Relaxed point defects in Ba4SiS4Na (I-4)

Each is one defect in a periodic cell, named by the atoms that it adds and removes. Nearby atoms may have rearranged, and its site needn't be the most stable one. Unless it was free, the lattice is the bulk crystal's, which may come from another functional.

One S vacancy (Ba32Na8S31Si8), relaxed in r2SCAN:
79
Lattice="0 0 12.7414 14.4514 0 12.7414 0 14.4514 12.7414" pbc="T T T"
S 2.186 0.709 4.92
Ba 0.731 5.058 7.888
Ba 2.158 0.666 8.001
Ba 6.392 2.068 7.965
S 3.549 3.462 8.102
S 6.553 2.133 11.099
Na 3.653 3.818 11.145
Ba 9.37 0.843 11.154
S 0.769 5.194 11.152
Ba 2.174 7.976 11.215
S 5.056 6.518 11.279
Si 1.198 0.375 11.92
Si 14.14 1.167 13.624
Si 0.428 13.326 13.648
Na 10.542 3.703 14.091
Na 3.907 10.786 14.093
Ba 6.539 2.129 14.246
S 7.879 5.055 14.199
S 6.519 9.349 14.21
S 9.303 0.782 14.329
Ba 0.786 5.159 14.325
Ba 5.061 6.55 14.341
S 2.154 7.939 14.369
Ba 2.764 1.028 14.707
Ba 8.127 4.501 17.159
Ba 6.294 9.947 17.163
S 10.977 3.534 17.45
S 6.44 2.024 17.524
Ba 13.786 2.167 17.486
S 0.682 5.094 17.478
Ba 12.31 6.381 17.539
Ba 2.082 8.076 17.52
S 3.459 10.904 17.461
Ba 0.696 12.317 17.469
Ba 9.425 0.737 17.593
Ba 5.045 13.692 17.599
Na 3.596 3.31 17.896
Si 6.089 6.89 18.268
Si 8.393 7.587 18.269
Si 7.592 6.087 19.972
Si 6.894 8.39 19.975
Na 11.151 3.519 20.43
Na 3.298 10.92 20.429
S 13.779 2.164 20.577
Ba 13.711 9.42 20.625
S 0.697 12.296 20.574
S 9.411 0.749 20.744
S 12.385 6.427 20.706
S 2.061 8.036 20.698
Ba 8.1 12.355 20.698
S 10.93 11.005 20.76
S 5.067 13.693 20.756
Ba 4.512 6.314 21.06
Ba 9.956 8.178 21.087
Ba 13.532 2.718 23.539
Ba 0.94 11.745 23.543
S 10.7 3.69 23.867
Ba 7.904 5.056 23.854
S 13.644 9.297 23.89
Ba 6.543 9.375 23.861
S 3.766 10.761 23.868
S 7.98 12.273 23.854
Ba 5.131 13.598 23.911
Ba 12.257 6.488 23.958
S 9.369 7.906 24.034
Na 10.734 10.539 24.158
Si 13.356 14.101 24.674
Ba 7.972 12.255 27.005
S 12.287 6.47 27.119
Ba 9.367 7.89 27.108
Ba 13.577 9.328 27.063
S 10.748 10.675 27.123
S 5.17 13.668 27.09
Ba 11.758 13.498 27.442
S 13.695 9.407 30.211
S 8.042 12.384 30.263
S 12.311 13.772 30.393
Na 10.944 11.141 30.531
Ba 12.316 13.78 33.468
